Relaxed structures from a DFT study of NH3 adsorbed on hydroxylated β-Ga2O3(010), with 5.8 terminal OH and 5.8 bridging OH per nm²

They can include metastable forms and reference structures, such as a clean host or a free molecule. Learned potentials proposed many of the starting structures, and made any amorphous part.

A slab (Ga48H35NO88), relaxed in r2SCAN+rVV10 with the first 64 atoms held:
172
Lattice="11.595 0 0 -2.9132 11.8541 0 0 0 29" pbc="T T F"
H 0.086 2.013 5
H 5.877 2.017 5.003
H 3.481 5.823 5.08
H 9.279 5.826 5.08
H 0.776 6.104 5.14
H 6.575 6.106 5.142
H 3.143 9.469 5.338
H 8.938 9.467 5.337
O 2.661 6.245 5.365
O 8.458 6.245 5.366
O -0.102 5.953 5.536
O 5.697 5.956 5.538
O 2.764 10.25 5.752
O 8.56 10.249 5.751
O -0.211 1.915 5.909
O 5.583 1.913 5.912
H -0.789 7.461 6.334
H 5.008 7.463 6.335
H 4.661 0.448 6.402
H 10.461 0.448 6.402
H -1.98 11.414 6.382
H 3.818 11.414 6.382
H 4.384 3.201 6.571
H 10.173 3.206 6.567
Ga 0.117 4.928 7.009
Ga 5.914 4.929 7.009
Ga 2.827 6.977 6.999
Ga 8.624 6.977 7
O 1.466 0.061 7.066
O 7.263 0.061 7.067
O -1.32 7.886 7.054
O 4.476 7.888 7.054
O 1.3 11.826 7.138
O 7.098 11.827 7.137
O 1.547 3.789 7.156
O 7.344 3.789 7.156
O 4.306 3.982 7.152
O 10.102 3.982 7.155
O 1.374 8.075 7.207
O 7.172 8.075 7.207
Ga 1.709 9.922 7.244
Ga 7.506 9.922 7.244
Ga 1.116 1.959 7.26
Ga 6.912 1.959 7.261
Ga 2.921 4.041 8.534
Ga 8.717 4.042 8.535
Ga 4.236 1.048 8.644
Ga 10.034 1.049 8.644
O 2.686 2.036 8.598
O 8.483 2.036 8.598
O 0.06 5.902 8.586
O 5.857 5.903 8.587
O 2.857 5.961 8.554
O 8.654 5.961 8.554
Ga -0.029 7.827 8.558
Ga 5.768 7.827 8.558
O 0.17 9.835 8.603
O 5.967 9.835 8.604
Ga -1.381 10.825 8.586
Ga 4.416 10.825 8.587
O 2.834 9.941 8.747
O 8.632 9.941 8.747
O 0.025 1.931 8.768
O 5.823 1.93 8.769
O -1.295 7.883 10.038
O 4.507 7.878 10.041
O 1.544 3.852 10.137
O 7.338 3.851 10.135
O 4.143 3.988 10.069
O 9.946 3.98 10.053
Ga -0.033 4.836 10.07
Ga 5.758 4.843 10.078
Ga 2.9 6.999 10.073
Ga 8.695 7.003 10.068
O 1.329 8.008 10.135
O 7.126 8.011 10.138
O -1.4 11.821 10.146
O 4.279 0.043 10.184
O 10.072 0.05 10.188
Ga 1.332 1.881 10.214
Ga 7.124 1.874 10.222
Ga 1.553 9.987 10.21
Ga 7.341 9.992 10.207
O 4.392 11.818 10.157
O 2.781 2.059 11.643
Ga 8.777 4.044 11.569
Ga 2.993 4.055 11.612
O 0.036 5.899 11.576
O 5.835 5.892 11.591
O 2.809 5.975 11.6
O 8.613 5.96 11.586
Ga -0.124 7.812 11.559
Ga 5.674 7.816 11.566
O 0.099 9.789 11.64
O 5.892 9.81 11.639
Ga 4.358 1.065 11.722
Ga 10.15 1.066 11.73
O 0.17 1.931 11.743
O 5.966 1.939 11.747
O 8.572 2.063 11.66
O 2.716 9.919 11.738
O 8.505 9.939 11.735
Ga -1.472 10.795 11.68
Ga 4.318 10.81 11.708
O 10.08 3.997 13.025
O -1.416 7.86 13.013
O 4.393 7.883 13.019
O 4.219 4.034 13.102
Ga 0.074 4.88 13.091
Ga 5.826 4.873 13.116
Ga 2.817 6.979 13.136
Ga 8.59 6.974 13.115
O 7.044 7.965 13.145
O 4.297 0.007 13.225
Ga 1.449 1.89 13.212
O 1.623 3.906 13.167
O 7.414 3.912 13.189
O 1.239 7.947 13.172
Ga 1.452 9.947 13.225
Ga 7.24 9.972 13.217
O -1.407 11.809 13.215
O 10.079 0.045 13.26
Ga 7.22 1.901 13.261
O 4.367 11.83 13.256
Ga 8.979 4.015 14.53
Ga -0.298 7.847 14.518
Ga 5.518 7.862 14.526
O 2.821 2.1 14.571
O 8.622 2.167 14.62
O 0.083 5.936 14.628
O 5.913 5.977 14.607
O 0.043 9.703 14.61
O 5.861 9.711 14.583
O 0.141 1.926 14.724
O 5.866 1.945 14.672
Ga 3.073 4.007 14.682
O 8.631 5.925 14.653
O 2.892 5.983 14.693
O 2.753 9.891 14.735
O 8.549 9.882 14.747
Ga 4.256 1.009 14.778
Ga 10.063 1.065 14.822
Ga -1.405 10.808 14.761
Ga 4.406 10.805 14.797
H 5.704 2.779 15.171
H -0.479 5.474 15.302
H 5.457 5.476 15.326
H 9.174 6.426 15.329
H 0.695 1.492 15.411
H 3.433 6.499 15.356
H 7.995 10.32 15.437
H 2.218 10.293 15.459
O 4.634 4.025 15.828
H 0.742 3.745 15.972
O 10.18 4.154 15.974
O -1.36 7.535 16.02
O 4.508 7.572 16.061
N 1.69 3.997 16.265
H -1.843 8.314 16.313
O -1.427 11.832 16.276
O 1.497 11.847 16.272
O 7.328 11.85 16.281
O 4.579 11.511 16.444
H 4.141 8.371 16.451
H 6.71 0.156 16.706
H 1.63 4.907 16.71
H -2.282 11.719 16.721
H 0.621 11.711 16.663
H 6.437 11.7 16.651
H 4.489 3.996 16.776
H 9.772 4.46 16.789
H 1.967 3.304 16.953

A slab (Ga48H35NO88), relaxed in r2SCAN+rVV10 with the first 64 atoms held:
172
Lattice="11.595 0 0 -2.9132 11.8541 0 0 0 29" pbc="T T F"
H 0.086 2.013 5
H 5.877 2.017 5.003
H 3.481 5.823 5.08
H 9.279 5.826 5.08
H 0.776 6.104 5.14
H 6.575 6.106 5.142
H 3.143 9.469 5.338
H 8.938 9.467 5.337
O 2.661 6.245 5.365
O 8.458 6.245 5.366
O -0.102 5.953 5.536
O 5.697 5.956 5.538
O 2.764 10.25 5.752
O 8.56 10.249 5.751
O -0.211 1.915 5.909
O 5.583 1.913 5.912
H -0.789 7.461 6.334
H 5.008 7.463 6.335
H 4.661 0.448 6.402
H 10.461 0.448 6.402
H -1.98 11.414 6.382
H 3.818 11.414 6.382
H 4.384 3.201 6.571
H 10.173 3.206 6.567
Ga 0.117 4.928 7.009
Ga 5.914 4.929 7.009
Ga 2.827 6.977 6.999
Ga 8.624 6.977 7
O 1.466 0.061 7.066
O 7.263 0.061 7.067
O -1.32 7.886 7.054
O 4.476 7.888 7.054
O 1.3 11.826 7.138
O 7.098 11.827 7.137
O 1.547 3.789 7.156
O 7.344 3.789 7.156
O 4.306 3.982 7.152
O 10.102 3.982 7.155
O 1.374 8.075 7.207
O 7.172 8.075 7.207
Ga 1.709 9.922 7.244
Ga 7.506 9.922 7.244
Ga 1.116 1.959 7.26
Ga 6.912 1.959 7.261
Ga 2.921 4.041 8.534
Ga 8.717 4.042 8.535
Ga 4.236 1.048 8.644
Ga 10.034 1.049 8.644
O 2.686 2.036 8.598
O 8.483 2.036 8.598
O 0.06 5.902 8.586
O 5.857 5.903 8.587
O 2.857 5.961 8.554
O 8.654 5.961 8.554
Ga -0.029 7.827 8.558
Ga 5.768 7.827 8.558
O 0.17 9.835 8.603
O 5.967 9.835 8.604
Ga -1.381 10.825 8.586
Ga 4.416 10.825 8.587
O 2.834 9.941 8.747
O 8.632 9.941 8.747
O 0.025 1.931 8.768
O 5.823 1.93 8.769
O 4.153 3.975 10.045
O 9.947 3.98 10.047
O 4.508 7.883 10.042
O 7.339 3.849 10.131
O 1.543 3.85 10.127
Ga -0.036 4.841 10.07
Ga 5.762 4.839 10.068
Ga 2.896 7.01 10.067
Ga 8.703 7.001 10.078
O -1.284 7.874 10.057
O 1.33 8.012 10.143
O 7.132 8.014 10.141
O 4.271 0.044 10.183
O 10.076 0.046 10.188
Ga 1.327 1.87 10.216
Ga 7.128 1.867 10.217
Ga 1.546 9.985 10.213
Ga 7.351 9.991 10.214
O -1.406 11.815 10.157
O 4.397 11.811 10.159
Ga 2.979 4.046 11.552
Ga 8.777 4.044 11.559
O 0.058 5.893 11.576
O 5.849 5.904 11.568
O 2.829 5.962 11.584
O 8.618 5.963 11.6
Ga -0.13 7.813 11.61
Ga 5.682 7.819 11.562
O 0.088 9.801 11.642
Ga 4.346 1.067 11.719
Ga 10.148 1.07 11.726
O 0.163 1.94 11.733
O 5.963 1.922 11.734
O 2.77 2.065 11.654
O 8.567 2.057 11.652
O 5.892 9.798 11.652
O 2.703 9.941 11.75
Ga -1.476 10.814 11.713
Ga 4.316 10.807 11.712
O 8.51 9.934 11.752
O 4.285 4.007 12.996
O 10.075 3.985 13.002
O 4.402 7.845 13.028
Ga 0.059 4.89 13.096
Ga 5.875 4.891 13.082
Ga 2.809 6.971 13.115
O -1.354 7.81 13.092
O 4.253 0.04 13.238
O 10.061 0.038 13.248
Ga 1.397 1.907 13.246
Ga 7.196 1.893 13.247
O 1.632 3.918 13.167
O 7.417 3.896 13.157
Ga 8.642 6.957 13.154
O 1.263 7.945 13.168
O 7.069 7.945 13.18
Ga 1.412 9.959 13.223
Ga 7.246 9.963 13.233
O -1.461 11.848 13.251
O 4.357 11.827 13.262
Ga 3.192 3.99 14.497
Ga 8.979 3.99 14.51
Ga 5.537 7.852 14.522
O 0.001 9.734 14.539
O 0.01 1.978 14.638
O 5.806 1.965 14.642
O 2.763 2.165 14.635
O 8.554 2.157 14.633
O 5.875 5.943 14.608
O 5.841 9.705 14.58
O 0.045 5.868 14.656
O 2.85 5.898 14.673
O 8.616 5.858 14.671
Ga -0.218 7.836 14.694
Ga 4.194 1.028 14.797
Ga 9.995 1.037 14.808
O 2.706 9.944 14.758
O 8.513 9.925 14.778
Ga -1.423 10.824 14.798
Ga 4.388 10.796 14.801
H -0.037 2.74 15.241
H 5.736 2.759 15.203
H -0.458 5.354 15.337
H 3.409 6.357 15.345
H 9.153 6.42 15.345
H 5.441 5.469 15.353
H 2.183 10.454 15.434
H 7.976 10.394 15.468
O 10.267 4.004 15.907
O 4.488 4.054 15.876
H 2.073 8.291 15.942
O -1.623 7.579 15.95
O 4.486 7.589 16.036
H 9.359 8.324 15.954
N 1.19 7.874 16.234
O 10.218 0.01 16.279
O 1.497 11.852 16.272
O -1.234 11.567 16.43
O 4.558 11.492 16.456
H 1.373 6.945 16.596
H 4.398 8.36 16.603
H 0.608 11.704 16.647
H 0.861 0.124 16.733
H 6.673 0.105 16.729
H 6.425 11.698 16.664
H 4.189 3.867 16.769
H 9.921 3.999 16.803
H 0.792 8.444 16.973
